Relaxed structures: In0.875Ga0.125As0.875Sb0.125/Al0.5625Ga0.4375As0.4375Sb0.5625 on InP(001)

Each layer is strained to the substrate's lattice, and an alloy is one quasirandom cell.

Bulk In0.875Ga0.125As0.875Sb0.125, strained in its (001) plane (14 As, 2 Ga, 14 In and 2 Sb atoms), relaxed in r2SCAN+rVV10:
32
Lattice="8.3226 0 0 0 8.3226 0 0 0 12.6097" pbc="T T T"
In 0.096 8.316 0.649
In 0.015 4.172 0.744
Ga 4.057 8.305 0.669
In 4.145 4.181 0.763
As 2.161 0.032 2.23
Sb 6.161 0.005 2.221
As 2.066 4.139 2.337
As 6.256 4.131 2.319
In 2.026 6.274 3.807
In 2.097 2.061 3.918
In 6.332 6.171 3.907
In 6.226 2.128 4.014
As 0.037 2.083 5.548
As 0.045 6.24 5.513
Sb 4.147 6.233 5.533
As 4.124 2.091 5.578
In 0.042 4.181 7.139
In 0.027 8.305 7.117
In 4.137 0.062 7.216
In 4.127 4.101 7.233
As 6.266 0.014 8.696
As 6.257 4.148 8.719
As 2.072 4.253 8.817
As 2.057 8.235 8.795
In 2.084 2.081 10.268
In 6.222 2.065 10.292
Ga 2.089 6.247 10.266
In 6.214 6.258 10.271
As 0.098 6.22 11.706
As 0.004 2.11 11.791
As 4.046 6.316 11.795
As 4.137 2.006 11.884

A superlattice of the two layers (14 Al, 30 As, 13 Ga, 21 In and 18 Sb atoms), relaxed in r2SCAN:
96
Lattice="8.3226 0 0 0 8.3226 0 0 0 36.8032" pbc="T T T"
In 0.072 0.042 0.617
In 0.026 4.122 0.665
Ga 4.065 8.321 0.823
In 4.156 4.176 0.9
As 2.101 0.041 2.263
Sb 6.205 0.035 2.288
As 6.325 4.104 2.343
As 2.012 4.135 2.359
In 1.993 6.274 3.825
In 6.38 6.159 3.915
In 2.074 2.066 3.952
In 6.255 2.141 4.082
Sb 4.159 6.233 5.503
As 0.049 2.089 5.613
As 4.118 2.098 5.591
As 0.05 6.24 5.563
In 4.133 0.053 7.211
In 4.124 4.118 7.231
In 0.045 4.187 7.181
In 0.027 8.304 7.156
As 6.254 0.014 8.706
As 6.246 4.153 8.728
As 2.083 4.259 8.83
As 2.067 8.234 8.812
In 2.087 2.087 10.275
In 6.219 2.068 10.293
Ga 2.091 6.244 10.278
In 6.216 6.259 10.275
As 0.097 6.216 11.712
As 0.001 2.121 11.794
As 4.049 6.309 11.787
As 4.14 2.015 11.884
In 0.1 8.319 13.248
Ga 4.051 8.3 13.245
In 0.002 4.176 13.371
In 4.154 4.189 13.373
As 2.173 0.022 14.811
Sb 6.148 8.307 14.789
As 2.075 4.146 14.938
As 6.244 4.151 14.956
In 2.054 6.28 16.404
In 2.117 2.049 16.483
In 6.308 6.207 16.537
In 6.209 2.09 16.574
As 0.034 2.047 18.076
As 0.062 6.268 18.095
As 4.126 2.053 18.184
Sb 4.132 6.244 18.206
Al 0.039 4.156 19.38
Ga 0.058 0.002 19.487
Al 4.135 4.034 19.611
Ga 4.068 0.088 19.67
As 1.998 0.018 21.026
Sb 6.29 0.014 21.078
Sb 2.006 4.146 21.108
Sb 6.323 4.147 21.053
Al 1.936 1.946 22.544
Al 1.976 6.38 22.525
Ga 6.385 2.085 22.648
Al 6.363 6.235 22.653
Sb 4.139 2.05 24.008
As 0.039 2.043 24.096
As 0.05 6.282 24.068
Sb 4.131 6.281 24.07
Al 0.103 4.162 25.394
Al 0.008 0.001 25.498
Ga 4.173 0.039 25.65
Al 4.029 4.134 25.578
As 2.04 0.023 26.926
As 6.296 0.023 26.935
As 2.009 4.132 26.948
Sb 6.279 4.148 26.953
Al 2.057 6.251 28.242
Ga 6.353 1.965 28.447
Ga 1.987 2.059 28.358
Ga 6.263 6.368 28.371
As 0.038 2.028 29.875
Sb 4.141 2.037 29.876
Sb 0.034 6.268 29.891
Sb 4.127 6.291 29.862
Al 8.314 4.036 31.292
Ga 0.104 0.085 31.398
Al 4.181 4.169 31.39
Ga 4.037 0 31.513
As 2.026 0.017 32.945
Sb 6.273 0.009 32.908
Sb 2.055 4.156 32.901
Sb 6.277 4.146 32.956
Al 2.014 1.998 34.401
Al 1.978 6.335 34.396
Ga 6.29 2.051 34.514
Al 6.356 6.264 34.523
As 0.03 2.086 35.818
As 0.045 6.242 35.892
Sb 4.125 2.013 35.992
Sb 4.129 6.321 35.958
